Relaxed structures from a DFT study of Ti on Ga's site at the threading edge (a-type) dislocation in GaN (P63mc)

They can include metastable forms and reference structures, such as a clean host or a free molecule. Learned potentials proposed many of the starting structures, and made any amorphous part.

The defect in the perfect supercell (Ga335N336Ti, net moment 1 μB), relaxed in r2SCAN:
672
Lattice="17.5099 -19.2996 0 20.6935 19.2996 0 0 0 10.3674" pbc="T T T"
Ga 36.591 -0.952 0.003
Ga 34.982 1.836 0.003
N 15.916 -14.702 1.947
N 22.288 -14.703 1.947
N 11.142 -11.947 1.949
N 14.325 -11.946 1.948
N 17.511 -11.946 1.946
N 20.696 -11.945 1.948
N 23.88 -11.946 1.948
N 9.551 -9.19 1.948
N 12.734 -9.189 1.948
N 15.918 -9.189 1.948
N 19.103 -9.189 1.948
N 22.287 -9.188 1.948
N 25.47 -9.189 1.948
N 7.959 -6.433 1.948
N 11.143 -6.433 1.948
N 14.326 -6.433 1.948
N 17.51 -6.432 1.948
N 20.694 -6.432 1.948
N 23.878 -6.432 1.949
N 27.061 -6.433 1.949
N 30.244 -6.435 1.949
N 6.368 -3.676 1.948
N 9.551 -3.676 1.948
N 12.735 -3.676 1.948
N 15.918 -3.676 1.948
N 19.102 -3.676 1.948
N 22.285 -3.675 1.949
N 25.468 -3.676 1.949
N 28.651 -3.677 1.95
N 1.592 -0.921 1.947
N 4.777 -0.919 1.946
N 7.961 -0.919 1.948
N 11.144 -0.919 1.948
N 14.327 -0.919 1.948
N 17.51 -0.919 1.948
N 20.693 -0.919 1.949
N 23.876 -0.919 1.949
N 27.059 -0.919 1.95
N 6.371 1.839 1.948
N 9.554 1.838 1.948
N 12.736 1.838 1.948
N 15.919 1.838 1.948
N 19.102 1.838 1.949
N 22.284 1.839 1.949
N 25.467 1.839 1.949
N 28.648 1.839 1.95
N 7.962 4.596 1.948
N 11.145 4.595 1.948
N 14.327 4.595 1.948
N 17.511 4.595 1.949
N 20.693 4.595 1.949
N 23.876 4.595 1.949
N 27.059 4.596 1.949
N 30.242 4.596 1.949
N 33.425 4.596 1.949
N 9.553 7.353 1.948
N 12.736 7.352 1.949
N 15.919 7.352 1.949
N 19.102 7.352 1.949
N 22.285 7.352 1.949
N 25.468 7.352 1.949
N 28.652 7.353 1.949
N 11.143 10.109 1.949
N 14.326 10.108 1.949
N 17.51 10.108 1.949
N 20.694 10.109 1.949
N 23.877 10.109 1.949
N 27.061 10.109 1.949
N 15.917 12.863 1.95
N 19.101 12.864 1.949
N 22.285 12.865 1.949
N 25.469 12.866 1.948
N 20.693 15.621 1.948
N 23.878 15.622 1.948
N 17.496 -17.468 1.968
N 19.101 -14.704 1.952
N 31.834 -3.678 1.95
N 30.241 -0.92 1.95
N 33.423 -0.922 1.951
N 36.604 -0.927 1.956
N 3.184 1.837 1.952
N 31.829 1.838 1.952
N 35.009 1.836 1.955
N 17.506 15.617 1.952
Ga 14.324 -15.623 2.586
Ga 17.504 -15.63 2.588
Ga 20.695 -15.622 2.585
Ga 12.734 -12.866 2.587
Ga 15.919 -12.864 2.585
Ga 19.103 -12.864 2.587
Ga 22.288 -12.865 2.587
Ga 11.142 -10.109 2.587
Ga 14.326 -10.108 2.587
Ga 17.511 -10.108 2.586
Ga 20.695 -10.107 2.587
Ga 23.878 -10.108 2.587
Ga 27.061 -10.109 2.587
Ga 9.551 -7.352 2.587
Ga 12.734 -7.351 2.587
Ga 15.918 -7.351 2.587
Ga 19.102 -7.351 2.587
Ga 22.286 -7.351 2.587
Ga 25.469 -7.352 2.587
Ga 28.652 -7.353 2.588
Ga 4.777 -4.596 2.587
Ga 7.96 -4.595 2.587
Ga 11.143 -4.595 2.587
Ga 14.327 -4.595 2.587
Ga 17.51 -4.595 2.587
Ga 20.693 -4.595 2.587
Ga 23.877 -4.594 2.587
Ga 27.059 -4.595 2.588
Ga 30.242 -4.597 2.588
Ga 3.186 -1.839 2.585
Ga 6.369 -1.838 2.586
Ga 9.552 -1.838 2.586
Ga 12.735 -1.838 2.587
Ga 15.918 -1.838 2.587
Ga 19.102 -1.838 2.587
Ga 22.285 -1.838 2.587
Ga 25.467 -1.838 2.588
Ga 28.65 -1.839 2.588
Ga 31.831 -1.841 2.589
Ga 35.012 -1.845 2.592
Ga 1.582 0.918 2.587
Ga 4.778 0.919 2.586
Ga 7.962 0.919 2.587
Ga 11.145 0.919 2.587
Ga 14.327 0.919 2.587
Ga 17.51 0.919 2.587
Ga 20.693 0.919 2.587
Ga 23.875 0.919 2.588
Ga 27.058 0.919 2.588
Ga 30.239 0.918 2.59
Ga 33.418 0.916 2.592
Ga 36.603 0.914 2.599
Ga 6.37 3.677 2.586
Ga 9.553 3.676 2.587
Ga 12.736 3.676 2.587
Ga 15.919 3.676 2.587
Ga 19.102 3.676 2.587
Ga 22.285 3.676 2.587
Ga 25.468 3.677 2.588
Ga 28.651 3.677 2.588
Ga 31.834 3.677 2.588
Ga 7.961 6.434 2.587
Ga 11.144 6.433 2.587
Ga 14.327 6.433 2.587
Ga 17.51 6.433 2.587
Ga 20.694 6.433 2.587
Ga 23.877 6.433 2.587
Ga 27.06 6.434 2.587
Ga 30.244 6.434 2.588
Ga 12.734 9.189 2.588
Ga 15.918 9.189 2.588
Ga 19.102 9.189 2.588
Ga 22.285 9.19 2.587
Ga 25.469 9.19 2.587
Ga 28.653 9.191 2.587
Ga 14.325 11.945 2.588
Ga 17.509 11.946 2.588
Ga 20.694 11.946 2.588
Ga 23.877 11.947 2.587
Ga 27.061 11.947 2.587
Ga 15.915 14.7 2.59
Ga 19.101 14.702 2.588
Ga 22.286 14.703 2.587
Ga 20.692 17.459 2.586
N 14.324 -15.624 4.539
N 17.511 -15.622 4.549
N 20.698 -15.621 4.537
N 12.734 -12.866 4.541
N 15.918 -12.864 4.538
N 19.104 -12.862 4.539
N 22.288 -12.865 4.54
N 11.143 -10.109 4.54
N 14.326 -10.108 4.54
N 17.51 -10.108 4.54
N 20.695 -10.106 4.54
N 23.878 -10.108 4.54
N 27.061 -10.109 4.54
N 9.551 -7.352 4.54
N 12.735 -7.352 4.54
N 15.918 -7.351 4.54
N 19.102 -7.351 4.54
N 22.286 -7.351 4.54
N 25.469 -7.352 4.54
N 28.652 -7.353 4.541
N 4.777 -4.596 4.54
N 7.96 -4.595 4.54
N 11.143 -4.595 4.54
N 14.327 -4.595 4.54
N 17.51 -4.595 4.54
N 20.693 -4.594 4.54
N 23.877 -4.594 4.541
N 27.06 -4.595 4.541
N 30.242 -4.596 4.542
N 3.186 -1.84 4.538
N 6.369 -1.838 4.539
N 9.552 -1.838 4.54
N 12.736 -1.838 4.54
N 15.919 -1.838 4.54
N 19.102 -1.838 4.54
N 22.285 -1.838 4.541
N 25.468 -1.838 4.541
N 28.65 -1.839 4.542
N 31.833 -1.84 4.543
N 35.015 -1.842 4.544
N 1.593 0.919 4.549
N 4.78 0.918 4.538
N 7.962 0.919 4.54
N 11.145 0.919 4.54
N 14.328 0.919 4.54
N 17.51 0.919 4.54
N 20.693 0.919 4.541
N 23.876 0.919 4.541
N 27.058 0.919 4.541
N 30.24 0.918 4.542
N 33.422 0.917 4.544
N 6.37 3.677 4.54
N 9.553 3.676 4.54
N 12.736 3.676 4.54
N 15.919 3.676 4.54
N 19.102 3.676 4.541
N 22.285 3.676 4.541
N 25.468 3.676 4.541
N 28.651 3.676 4.541
N 31.835 3.676 4.542
N 7.961 6.434 4.54
N 11.144 6.433 4.54
N 14.327 6.433 4.54
N 17.51 6.433 4.541
N 20.694 6.433 4.541
N 23.877 6.433 4.541
N 27.06 6.433 4.541
N 30.244 6.433 4.541
N 12.734 9.19 4.541
N 15.918 9.19 4.541
N 19.102 9.19 4.541
N 22.285 9.19 4.541
N 25.469 9.19 4.54
N 28.653 9.19 4.54
N 14.325 11.946 4.541
N 17.509 11.946 4.541
N 20.694 11.947 4.541
N 23.877 11.947 4.54
N 27.061 11.947 4.54
N 15.915 14.702 4.542
N 19.101 14.703 4.542
N 22.285 14.704 4.54
N 20.692 17.46 4.539
N 36.607 0.916 4.554
Ga 17.509 -17.462 5.187
Ga 15.915 -14.702 5.175
Ga 19.107 -14.7 5.173
Ga 22.288 -14.703 5.178
Ga 11.142 -11.947 5.179
Ga 14.326 -11.946 5.178
Ga 17.511 -11.946 5.178
Ga 20.696 -11.944 5.178
Ga 23.879 -11.946 5.178
Ga 9.551 -9.19 5.179
Ga 12.734 -9.189 5.178
Ga 15.918 -9.189 5.178
Ga 19.102 -9.189 5.178
Ga 22.287 -9.188 5.178
Ga 25.47 -9.19 5.179
Ga 7.959 -6.433 5.179
Ga 11.143 -6.433 5.178
Ga 14.326 -6.433 5.178
Ga 17.51 -6.432 5.178
Ga 20.694 -6.432 5.179
Ga 23.877 -6.432 5.179
Ga 27.06 -6.433 5.179
Ga 30.243 -6.434 5.18
Ga 6.368 -3.676 5.178
Ga 9.552 -3.676 5.178
Ga 12.735 -3.676 5.178
Ga 15.918 -3.676 5.179
Ga 19.102 -3.676 5.179
Ga 22.285 -3.676 5.179
Ga 25.468 -3.676 5.179
Ga 28.651 -3.677 5.18
Ga 31.834 -3.678 5.181
Ga 1.593 -0.923 5.175
Ga 4.777 -0.919 5.178
Ga 7.961 -0.919 5.178
Ga 11.144 -0.919 5.178
Ga 14.327 -0.919 5.179
Ga 17.51 -0.919 5.179
Ga 20.693 -0.919 5.179
Ga 23.876 -0.919 5.179
Ga 27.059 -0.919 5.18
Ga 30.241 -0.92 5.181
Ga 33.424 -0.921 5.183
Ga 36.609 -0.925 5.18
Ga 3.19 1.841 5.173
Ga 6.371 1.839 5.177
Ga 9.553 1.838 5.178
Ga 12.736 1.838 5.179
Ga 15.919 1.838 5.179
Ga 19.102 1.838 5.179
Ga 22.285 1.838 5.179
Ga 25.467 1.838 5.18
Ga 28.649 1.838 5.18
Ga 31.831 1.838 5.181
Ga 35.013 1.839 5.18
Ga 7.962 4.596 5.178
Ga 11.144 4.595 5.179
Ga 14.327 4.595 5.179
Ga 17.51 4.595 5.179
Ga 20.694 4.595 5.179
Ga 23.877 4.595 5.179
Ga 27.06 4.596 5.18
Ga 30.243 4.596 5.18
Ga 33.427 4.596 5.18
Ga 9.552 7.352 5.179
Ga 12.735 7.352 5.179
Ga 15.919 7.352 5.179
Ga 19.102 7.352 5.179
Ga 22.285 7.352 5.179
Ga 25.469 7.352 5.179
Ga 28.652 7.353 5.179
Ga 11.143 10.109 5.179
Ga 14.326 10.108 5.179
Ga 17.51 10.108 5.18
Ga 20.694 10.109 5.179
Ga 23.877 10.109 5.179
Ga 27.061 10.109 5.179
Ga 15.917 12.864 5.18
Ga 19.101 12.865 5.18
Ga 22.285 12.866 5.179
Ga 25.47 12.866 5.179
Ga 17.507 15.619 5.181
Ga 20.693 15.622 5.18
Ga 23.878 15.622 5.178
N 15.91 -14.699 7.126
N 19.113 -14.696 7.124
N 22.291 -14.702 7.132
N 11.142 -11.947 7.132
N 14.324 -11.945 7.131
N 17.511 -11.946 7.132
N 20.699 -11.942 7.13
N 23.881 -11.945 7.132
N 9.551 -9.19 7.132
N 12.734 -9.189 7.132
N 15.918 -9.189 7.132
N 19.103 -9.189 7.132
N 22.288 -9.188 7.132
N 25.471 -9.189 7.132
N 7.959 -6.433 7.132
N 11.143 -6.433 7.132
N 14.326 -6.433 7.132
N 17.51 -6.432 7.132
N 20.694 -6.432 7.132
N 23.878 -6.432 7.132
N 27.061 -6.433 7.133
N 30.244 -6.434 7.133
N 6.368 -3.676 7.131
N 9.552 -3.676 7.132
N 12.735 -3.676 7.132
N 15.918 -3.676 7.132
N 19.102 -3.676 7.132
N 22.285 -3.675 7.132
N 25.468 -3.675 7.133
N 28.651 -3.676 7.133
N 31.834 -3.678 7.134
N 1.593 -0.929 7.126
N 4.777 -0.919 7.131
N 7.961 -0.919 7.131
N 11.144 -0.919 7.132
N 14.327 -0.919 7.132
N 17.51 -0.919 7.132
N 20.693 -0.919 7.132
N 23.876 -0.919 7.133
N 27.059 -0.919 7.133
N 30.242 -0.92 7.134
N 33.425 -0.921 7.136
N 36.608 -0.928 7.133
N 3.197 1.844 7.123
N 6.374 1.84 7.13
N 9.555 1.839 7.131
N 12.737 1.838 7.132
N 15.919 1.838 7.132
N 19.102 1.838 7.132
N 22.285 1.839 7.133
N 25.467 1.839 7.133
N 28.649 1.839 7.133
N 31.83 1.838 7.134
N 35.01 1.839 7.133
N 7.963 4.597 7.131
N 11.145 4.596 7.132
N 14.328 4.595 7.132
N 17.511 4.595 7.132
N 20.694 4.595 7.133
N 23.876 4.595 7.133
N 27.059 4.596 7.133
N 30.242 4.596 7.133
N 33.426 4.595 7.134
N 9.553 7.353 7.132
N 12.736 7.352 7.132
N 15.919 7.352 7.133
N 19.102 7.352 7.133
N 22.285 7.352 7.133
N 25.468 7.352 7.133
N 28.652 7.352 7.133
N 11.144 10.109 7.132
N 14.326 10.108 7.133
N 17.51 10.108 7.133
N 20.694 10.109 7.133
N 23.877 10.109 7.132
N 27.061 10.109 7.132
N 15.917 12.863 7.133
N 19.101 12.864 7.133
N 22.285 12.865 7.132
N 25.47 12.865 7.132
N 17.507 15.618 7.134
N 20.693 15.622 7.133
N 23.879 15.62 7.131
N 17.508 -17.462 7.16
Ga 14.325 -15.623 7.772
Ga 17.513 -15.597 7.755
Ga 20.699 -15.62 7.77
Ga 12.734 -12.865 7.77
Ga 15.917 -12.861 7.769
Ga 19.107 -12.86 7.769
Ga 22.289 -12.864 7.77
Ga 11.142 -10.109 7.771
Ga 14.326 -10.107 7.77
Ga 17.511 -10.107 7.77
Ga 20.696 -10.105 7.77
Ga 23.879 -10.108 7.77
Ga 27.062 -10.109 7.771
Ga 9.551 -7.352 7.771
Ga 12.734 -7.351 7.77
Ga 15.918 -7.351 7.77
Ga 19.102 -7.351 7.77
Ga 22.286 -7.35 7.771
Ga 25.469 -7.351 7.771
Ga 28.652 -7.353 7.771
Ga 4.777 -4.597 7.77
Ga 7.96 -4.595 7.77
Ga 11.143 -4.595 7.77
Ga 14.327 -4.595 7.77
Ga 17.51 -4.595 7.771
Ga 20.693 -4.594 7.771
Ga 23.877 -4.594 7.771
Ga 27.06 -4.595 7.771
Ga 30.242 -4.597 7.772
Ga 3.187 -1.842 7.769
Ga 6.369 -1.838 7.77
Ga 9.552 -1.838 7.77
Ga 12.736 -1.838 7.77
Ga 15.919 -1.838 7.771
Ga 19.102 -1.838 7.771
Ga 22.285 -1.838 7.771
Ga 25.467 -1.838 7.771
Ga 28.65 -1.839 7.772
Ga 31.832 -1.84 7.773
Ga 35.014 -1.845 7.774
Ga 1.617 0.908 7.753
Ga 4.784 0.921 7.769
Ga 7.964 0.919 7.77
Ga 11.145 0.919 7.77
Ga 14.328 0.919 7.771
Ga 17.51 0.919 7.771
Ga 20.693 0.919 7.771
Ga 23.876 0.919 7.771
Ga 27.058 0.919 7.772
Ga 30.239 0.919 7.772
Ga 33.419 0.917 7.774
Ga 36.592 0.908 7.764
Ga 6.372 3.677 7.77
Ga 9.554 3.676 7.77
Ga 12.736 3.676 7.771
Ga 15.919 3.676 7.771
Ga 19.102 3.676 7.771
Ga 22.285 3.676 7.771
Ga 25.468 3.677 7.771
Ga 28.651 3.677 7.772
Ga 31.834 3.676 7.772
Ga 7.962 6.434 7.77
Ga 11.144 6.433 7.771
Ga 14.327 6.433 7.771
Ga 17.51 6.433 7.771
Ga 20.694 6.433 7.771
Ga 23.877 6.433 7.771
Ga 27.06 6.434 7.771
Ga 30.244 6.434 7.771
Ga 12.735 9.189 7.771
Ga 15.918 9.189 7.771
Ga 19.102 9.189 7.771
Ga 22.285 9.19 7.771
Ga 25.469 9.19 7.771
Ga 28.653 9.19 7.771
Ga 14.325 11.945 7.771
Ga 17.509 11.946 7.772
Ga 20.694 11.946 7.771
Ga 23.878 11.947 7.771
Ga 27.061 11.947 7.771
Ga 15.915 14.7 7.772
Ga 19.101 14.702 7.772
Ga 22.286 14.703 7.77
Ga 20.694 17.46 7.772
N 14.328 -15.624 9.727
N 17.53 -15.556 9.698
N 20.702 -15.619 9.725
N 12.734 -12.865 9.724
N 15.914 -12.854 9.722
N 22.291 -12.862 9.723
N 19.114 -12.846 9.722
N 11.142 -10.109 9.724
N 14.325 -10.105 9.723
N 17.511 -10.105 9.723
N 20.698 -10.1 9.723
N 23.879 -10.107 9.724
N 27.062 -10.109 9.724
N 9.551 -7.352 9.724
N 12.734 -7.351 9.724
N 15.918 -7.35 9.723
N 25.469 -7.351 9.724
N 28.652 -7.353 9.725
N 19.102 -7.35 9.723
N 22.287 -7.348 9.724
N 4.779 -4.599 9.723
N 7.961 -4.596 9.723
N 11.144 -4.595 9.723
N 14.327 -4.594 9.724
N 17.51 -4.594 9.724
N 20.694 -4.594 9.724
N 23.877 -4.594 9.724
N 27.059 -4.595 9.725
N 30.241 -4.597 9.725
N 35.002 -1.859 9.726
N 3.192 -1.847 9.722
N 6.372 -1.84 9.723
N 9.554 -1.839 9.723
N 12.736 -1.838 9.724
N 15.919 -1.838 9.724
N 19.102 -1.838 9.724
N 22.285 -1.837 9.724
N 25.467 -1.838 9.725
N 28.648 -1.839 9.725
N 31.828 -1.842 9.726
N 1.659 0.902 9.697
N 4.799 0.919 9.722
N 7.969 0.918 9.723
N 11.147 0.919 9.723
N 14.328 0.919 9.724
N 17.511 0.919 9.724
N 20.693 0.919 9.724
N 23.875 0.919 9.724
N 27.056 0.919 9.725
N 30.234 0.917 9.725
N 33.402 0.914 9.726
N 36.535 0.874 9.723
N 6.374 3.678 9.723
N 9.555 3.676 9.723
N 12.737 3.676 9.724
N 15.919 3.676 9.724
N 19.102 3.676 9.724
N 22.285 3.676 9.724
N 25.468 3.677 9.725
N 28.651 3.677 9.725
N 31.834 3.676 9.726
N 7.962 6.435 9.723
N 11.144 6.433 9.724
N 14.327 6.433 9.724
N 17.511 6.433 9.724
N 20.694 6.433 9.724
N 23.877 6.433 9.724
N 27.06 6.434 9.725
N 30.243 6.434 9.724
N 12.734 9.189 9.724
N 15.918 9.189 9.725
N 19.102 9.189 9.725
N 22.286 9.19 9.724
N 25.469 9.19 9.724
N 28.653 9.19 9.724
N 14.324 11.944 9.725
N 17.509 11.946 9.725
N 20.694 11.946 9.725
N 23.878 11.947 9.724
N 27.062 11.946 9.724
N 15.911 14.696 9.725
N 19.101 14.702 9.726
N 22.286 14.703 9.724
N 20.694 17.463 9.727
Ti 17.486 -17.474 10.289
Ga 15.92 -14.689 10.361
Ga 19.118 -14.678 10.366
Ga 22.293 -14.7 10.361
Ga 11.142 -11.947 10.363
Ga 14.323 -11.941 10.363
Ga 17.513 -11.943 10.36
Ga 20.703 -11.936 10.363
Ga 23.882 -11.945 10.362
Ga 9.551 -9.19 10.362
Ga 12.733 -9.188 10.362
Ga 15.918 -9.188 10.362
Ga 19.103 -9.187 10.362
Ga 22.289 -9.185 10.362
Ga 25.471 -9.189 10.363
Ga 7.96 -6.434 10.362
Ga 11.143 -6.432 10.362
Ga 14.326 -6.432 10.362
Ga 17.51 -6.432 10.362
Ga 20.694 -6.431 10.362
Ga 23.878 -6.431 10.363
Ga 27.06 -6.433 10.363
Ga 30.243 -6.435 10.363
Ga 6.369 -3.677 10.362
Ga 9.552 -3.676 10.362
Ga 12.735 -3.676 10.362
Ga 15.918 -3.676 10.362
Ga 19.102 -3.675 10.362
Ga 22.285 -3.675 10.363
Ga 25.468 -3.676 10.363
Ga 28.65 -3.677 10.364
Ga 31.832 -3.68 10.364
Ga 1.606 -0.925 10.361
Ga 4.781 -0.919 10.36
Ga 7.963 -0.919 10.362
Ga 11.145 -0.919 10.362
Ga 14.327 -0.919 10.362
Ga 17.51 -0.919 10.363
Ga 20.693 -0.919 10.363
Ga 23.876 -0.919 10.363
Ga 27.058 -0.919 10.364
Ga 30.239 -0.92 10.364
Ga 33.419 -0.924 10.365
Ga 3.213 1.839 10.365
Ga 6.382 1.84 10.362
Ga 9.557 1.839 10.362
Ga 12.737 1.838 10.362
Ga 15.919 1.838 10.363
Ga 19.102 1.838 10.363
Ga 22.284 1.838 10.363
Ga 25.466 1.839 10.363
Ga 28.645 1.839 10.364
Ga 31.82 1.839 10.366
Ga 7.964 4.597 10.362
Ga 11.145 4.595 10.362
Ga 14.328 4.595 10.363
Ga 17.511 4.595 10.363
Ga 20.693 4.595 10.363
Ga 23.876 4.596 10.363
Ga 27.059 4.596 10.363
Ga 30.242 4.596 10.364
Ga 33.426 4.597 10.363
Ga 9.553 7.353 10.363
Ga 12.736 7.351 10.363
Ga 15.919 7.351 10.363
Ga 19.102 7.352 10.363
Ga 22.285 7.352 10.363
Ga 25.468 7.352 10.363
Ga 28.652 7.353 10.363
Ga 11.143 10.109 10.363
Ga 14.326 10.107 10.363
Ga 17.51 10.108 10.363
Ga 20.694 10.108 10.363
Ga 23.877 10.109 10.363
Ga 27.061 10.109 10.363
Ga 15.915 12.86 10.364
Ga 19.102 12.864 10.364
Ga 22.286 12.865 10.363
Ga 25.47 12.864 10.362
Ga 17.502 15.609 10.366
Ga 20.695 15.621 10.363
Ga 23.881 15.618 10.363
